Relaxed structures: P63mc AlN(10-10) on C2/m As2Te3(100)

5 cells of AlN(10-10) on 2 of As2Te3(100), with [2-423] along [010]; the film is strained by +3.7% and +0.8% in the plane and −1.0% along its normal. The learned potential PET-MAD placed the film on the substrate, for up to three pairs of terminations. DFT then relaxed up to 6 Å on each side of the interface, with the rest of the substrate held and the rest of the film rigid, and the same atoms of each slab alone.

The interface (70 Al, 32 As, 70 N and 48 Te atoms), relaxed in r2SCAN+rVV10:
220
Lattice="-8.0433 0 0 -4.0217 -10.0225 0 0 0 60.48" pbc="T T F"
Te -6.034 -4.893 6.644
Te -2.013 -4.893 6.644
As -8.044 -3.519 7.844
As -4.022 -3.519 7.844
Te -8.052 -8.195 8.058
Te -4.03 -8.195 8.058
As -10.063 -6.538 9.184
As -6.042 -6.538 9.184
Te -6.039 -1.243 9.491
Te -2.018 -1.243 9.491
Te -8.046 -4.66 10.208
Te -4.024 -4.66 10.208
As -8.053 -9.417 10.519
As -4.031 -9.417 10.519
Te -10.061 -7.757 11.639
Te -6.039 -7.757 11.639
As -6.033 -2.468 11.814
As -2.011 -2.468 11.814
Te -8.043 -1.063 13.021
Te -4.022 -1.063 13.021
Te -8.043 -5.408 14.013
Te -4.022 -5.408 14.013
As -6.032 -4.003 15.22
As -2.011 -4.003 15.22
Te -10.054 -8.725 15.396
Te -6.032 -8.725 15.396
As -8.043 -7.074 16.505
As -4.022 -7.074 16.505
Te -8.043 -1.841 16.775
Te -4.022 -1.841 16.775
Te -10.054 -5.222 17.562
Te -6.033 -5.222 17.562
As -10.054 -10.011 17.832
As -6.032 -10.011 17.832
Te -8.043 -8.36 18.941
Te -4.022 -8.36 18.941
As -8.043 -3.06 19.117
As -4.022 -3.06 19.117
Te -6.032 -1.655 20.324
Te -2.011 -1.655 20.324
Te -10.054 -6 21.316
Te -6.032 -6 21.316
As -8.043 -4.595 22.523
As -4.022 -4.595 22.523
Te -8.043 -9.317 22.698
Te -4.022 -9.317 22.698
As -10.054 -7.666 23.808
As -6.032 -7.666 23.808
Te -6.032 -2.433 24.077
Te -2.011 -2.433 24.077
Te -8.043 -5.814 24.865
Te -4.022 -5.814 24.865
As -8.043 -0.581 25.135
As -4.022 -0.581 25.135
Te -10.054 -8.952 26.244
Te -6.032 -8.952 26.244
As -6.033 -3.652 26.42
As -2.011 -3.652 26.42
Te -8.043 -2.247 27.627
Te -4.022 -2.247 27.627
Te -8.043 -6.591 28.618
Te -4.022 -6.591 28.618
As -10.046 -5.189 29.809
Te -10.059 -9.864 29.916
As -6.042 -5.201 29.853
Te -6.043 -9.931 29.984
As -3.991 -8.382 31.02
As -8.084 -8.255 31.179
Te -4.063 -2.976 31.261
Te -8.03 -3.032 31.356
Te -6.058 -6.464 32.162
Te -10.067 -6.402 32.194
As -2.037 -1.17 32.359
As -6.004 -1.172 32.577
As -8.186 -4.507 33.503
As -4.131 -4.286 33.533
Te -4.026 -9.582 33.582
Te -8.038 -9.534 33.609
Te -2.092 -3.032 34.732
Te -5.992 -2.795 34.817
N -9.91 -8.341 37.19
N -4.279 -6.323 37.181
N -6.702 -4.33 37.234
N -3.477 -0.338 37.187
Al -2.176 -3.717 37.321
N -1.034 -2.304 37.291
Al -4.606 -1.732 37.251
Al -11.016 -9.724 37.353
Al -5.374 -7.708 37.356
Al -7.805 -5.719 37.392
Al -8.298 -8.861 37.906
Al -10.707 -6.84 37.906
Al -5.059 -4.832 37.935
Al -1.87 -0.808 37.947
N -4.677 -9.314 37.965
N -7.086 -7.329 37.955
N -9.503 -5.317 37.975
N -3.873 -3.306 37.977
Al -7.477 -2.814 37.992
N -6.276 -1.298 37.985
N -8.667 -9.297 39.786
Al -4.236 -8.797 39.808
N -3.042 -7.295 39.784
Al -6.654 -6.799 39.812
N -5.456 -5.298 39.792
Al -9.075 -4.789 39.814
N -7.865 -3.296 39.819
Al -3.442 -2.777 39.795
N -2.241 -1.276 39.803
Al -5.837 -0.779 39.803
Al -7.072 -9.817 40.648
N -5.856 -8.299 40.642
Al -9.484 -7.817 40.639
N -8.272 -6.296 40.641
Al -3.85 -5.811 40.644
N -2.646 -4.286 40.644
N -5.054 -2.286 40.648
Al -8.68 -1.797 40.649
N -7.463 -0.279 40.642
Al -6.258 -3.808 40.655
Al -11.083 -9.808 42.436
N -9.876 -8.295 42.444
Al -5.452 -7.803 42.436
N -4.246 -6.291 42.444
Al -7.865 -5.799 42.436
N -6.659 -4.286 42.444
Al -2.235 -3.794 42.436
N -1.028 -2.282 42.444
Al -4.648 -1.79 42.436
N -3.441 -0.277 42.444
N -4.648 -9.297 43.309
Al -8.268 -8.805 43.317
N -7.061 -7.293 43.309
Al -10.681 -6.801 43.317
N -9.474 -5.288 43.309
Al -5.05 -4.796 43.317
N -3.844 -3.284 43.309
Al -7.463 -2.792 43.317
N -6.257 -1.279 43.309
Al -1.833 -0.787 43.317
N -8.67 -9.297 45.103
Al -4.246 -8.806 45.094
N -3.039 -7.293 45.103
Al -6.659 -6.801 45.094
N -5.452 -5.288 45.103
Al -9.072 -4.796 45.094
N -7.865 -3.284 45.103
Al -3.442 -2.792 45.094
N -2.235 -1.279 45.103
Al -5.854 -0.787 45.094
Al -7.061 -9.807 45.976
N -5.855 -8.295 45.967
Al -9.474 -7.803 45.976
N -8.268 -6.29 45.967
Al -3.844 -5.798 45.976
N -2.637 -4.286 45.967
Al -6.257 -3.794 45.976
N -5.05 -2.281 45.967
Al -8.67 -1.789 45.976
N -7.463 -0.277 45.967
Al -11.083 -9.808 47.753
N -9.876 -8.295 47.761
Al -5.452 -7.803 47.753
N -4.246 -6.291 47.761
Al -7.865 -5.799 47.753
N -6.659 -4.286 47.761
Al -2.235 -3.794 47.753
N -1.028 -2.282 47.761
Al -4.648 -1.79 47.753
N -3.441 -0.277 47.761
N -4.648 -9.297 48.626
Al -8.268 -8.805 48.634
N -7.061 -7.293 48.626
Al -10.681 -6.801 48.634
N -9.474 -5.288 48.626
Al -5.05 -4.796 48.634
N -3.844 -3.284 48.626
Al -7.463 -2.792 48.634
N -6.257 -1.279 48.626
Al -1.833 -0.787 48.634
N -8.674 -9.304 50.427
Al -4.255 -8.82 50.419
N -3.044 -7.299 50.427
Al -6.668 -6.815 50.419
N -5.457 -5.295 50.427
Al -9.081 -4.811 50.419
N -7.87 -3.29 50.427
Al -3.451 -2.806 50.419
N -2.24 -1.286 50.427
Al -5.864 -0.802 50.419
Al -7.052 -9.799 51.248
Al -9.465 -7.794 51.248
Al -3.835 -5.79 51.248
Al -6.248 -3.785 51.248
Al -8.661 -1.781 51.248
N -5.856 -8.3 51.272
N -8.269 -6.296 51.272
N -2.639 -4.291 51.272
N -5.052 -2.287 51.272
N -7.465 -0.282 51.272
Al -11.106 -9.843 53.144
N -9.899 -8.322 53.107
Al -5.476 -7.838 53.144
N -4.268 -6.318 53.107
Al -7.889 -5.834 53.144
N -6.681 -4.313 53.107
Al -2.259 -3.829 53.144
N -1.051 -2.309 53.107
Al -4.672 -1.825 53.144
N -3.464 -0.304 53.107
Al -8.187 -8.71 53.686
Al -10.6 -6.705 53.686
Al -4.969 -4.7 53.686
Al -7.382 -2.696 53.686
Al -1.752 -0.692 53.686
N -4.677 -9.335 53.855
N -7.09 -7.331 53.855
N -9.503 -5.327 53.855
N -3.873 -3.322 53.855
N -6.286 -1.318 53.855

The strained slab of P63mc AlN(10-10) alone (70 Al and 70 N atoms), relaxed in r2SCAN+rVV10:
140
Lattice="-8.0433 0 0 -4.0217 -10.0225 0 0 0 30.24" pbc="T T F"
N -9.905 -8.329 6.795
N -4.275 -6.325 6.795
N -6.688 -4.32 6.795
N -1.058 -2.316 6.795
N -3.47 -0.312 6.795
Al -11.002 -9.706 6.966
Al -5.372 -7.701 6.965
Al -7.785 -5.697 6.965
Al -2.155 -3.693 6.965
Al -4.568 -1.688 6.966
Al -8.292 -8.838 7.504
Al -10.706 -6.833 7.504
Al -5.075 -4.829 7.504
Al -7.488 -2.824 7.504
Al -1.857 -0.82 7.504
N -4.672 -9.319 7.551
N -7.085 -7.314 7.552
N -9.498 -5.31 7.551
N -3.867 -3.306 7.551
N -6.28 -1.301 7.551
N -8.67 -9.297 9.381
Al -4.237 -8.793 9.397
N -3.039 -7.293 9.381
Al -6.65 -6.788 9.397
N -5.452 -5.288 9.381
Al -9.063 -4.784 9.397
N -7.866 -3.283 9.381
Al -3.433 -2.779 9.397
N -2.236 -1.279 9.381
Al -5.846 -0.775 9.397
Al -7.069 -9.817 10.228
N -5.857 -8.295 10.227
Al -9.482 -7.813 10.228
N -8.27 -6.291 10.227
Al -3.852 -5.808 10.228
N -2.639 -4.287 10.227
Al -6.265 -3.804 10.228
N -5.052 -2.282 10.227
Al -8.678 -1.799 10.228
N -7.465 -0.277 10.227
Al -11.082 -9.804 12.02
N -9.875 -8.291 12.028
Al -5.451 -7.8 12.02
N -4.245 -6.287 12.028
Al -7.864 -5.795 12.02
N -6.658 -4.282 12.028
Al -2.234 -3.791 12.02
N -1.027 -2.278 12.028
Al -4.647 -1.786 12.02
N -3.44 -0.274 12.028
N -4.647 -9.293 12.893
Al -8.267 -8.802 12.901
N -7.06 -7.289 12.893
Al -10.68 -6.797 12.901
N -9.473 -5.284 12.893
Al -5.049 -4.793 12.901
N -3.843 -3.28 12.893
Al -7.462 -2.788 12.901
N -6.256 -1.276 12.893
Al -1.832 -0.783 12.901
N -8.668 -9.294 14.687
Al -4.245 -8.802 14.679
N -3.038 -7.289 14.687
Al -6.658 -6.797 14.679
N -5.451 -5.285 14.687
Al -9.071 -4.793 14.679
N -7.864 -3.28 14.687
Al -3.44 -2.788 14.679
N -2.234 -1.276 14.687
Al -5.853 -0.784 14.679
Al -7.06 -9.804 15.56
N -5.854 -8.291 15.552
Al -9.473 -7.799 15.56
N -8.267 -6.287 15.552
Al -3.843 -5.795 15.56
N -2.636 -4.282 15.552
Al -6.256 -3.79 15.56
N -5.049 -2.278 15.552
Al -8.669 -1.786 15.56
N -7.462 -0.273 15.552
Al -11.082 -9.804 17.337
N -9.875 -8.291 17.345
Al -5.451 -7.8 17.337
N -4.245 -6.287 17.345
Al -7.864 -5.795 17.337
N -6.658 -4.282 17.345
Al -2.234 -3.791 17.337
N -1.027 -2.278 17.345
Al -4.647 -1.786 17.337
N -3.44 -0.274 17.345
N -4.647 -9.293 18.21
Al -8.267 -8.802 18.219
N -7.06 -7.289 18.21
Al -10.68 -6.797 18.219
N -9.473 -5.284 18.21
Al -5.049 -4.793 18.219
N -3.843 -3.28 18.21
Al -7.462 -2.788 18.219
N -6.256 -1.276 18.21
Al -1.832 -0.783 18.219
N -8.673 -9.3 20.011
Al -4.254 -8.816 20.003
N -3.043 -7.296 20.011
Al -6.667 -6.812 20.003
N -5.456 -5.291 20.011
Al -9.08 -4.807 20.003
N -7.869 -3.287 20.011
Al -3.45 -2.803 20.003
N -2.238 -1.282 20.011
Al -5.862 -0.798 20.003
Al -7.051 -9.795 20.832
Al -9.464 -7.791 20.832
Al -3.834 -5.786 20.832
Al -6.247 -3.782 20.832
Al -8.66 -1.777 20.832
N -5.855 -8.297 20.856
N -8.268 -6.292 20.856
N -2.638 -4.288 20.856
N -5.051 -2.283 20.856
N -7.464 -0.279 20.856
Al -11.105 -9.839 22.728
N -9.897 -8.319 22.691
Al -5.475 -7.834 22.728
N -4.267 -6.314 22.691
Al -7.888 -5.83 22.728
N -6.68 -4.309 22.691
Al -2.258 -3.825 22.728
N -1.05 -2.305 22.691
Al -4.671 -1.821 22.728
N -3.463 -0.3 22.691
Al -8.186 -8.706 23.271
Al -10.598 -6.701 23.271
Al -4.968 -4.697 23.271
Al -7.381 -2.692 23.271
Al -1.751 -0.688 23.271
N -4.676 -9.332 23.44
N -7.089 -7.327 23.44
N -9.502 -5.323 23.44
N -3.872 -3.318 23.44
N -6.285 -1.314 23.44
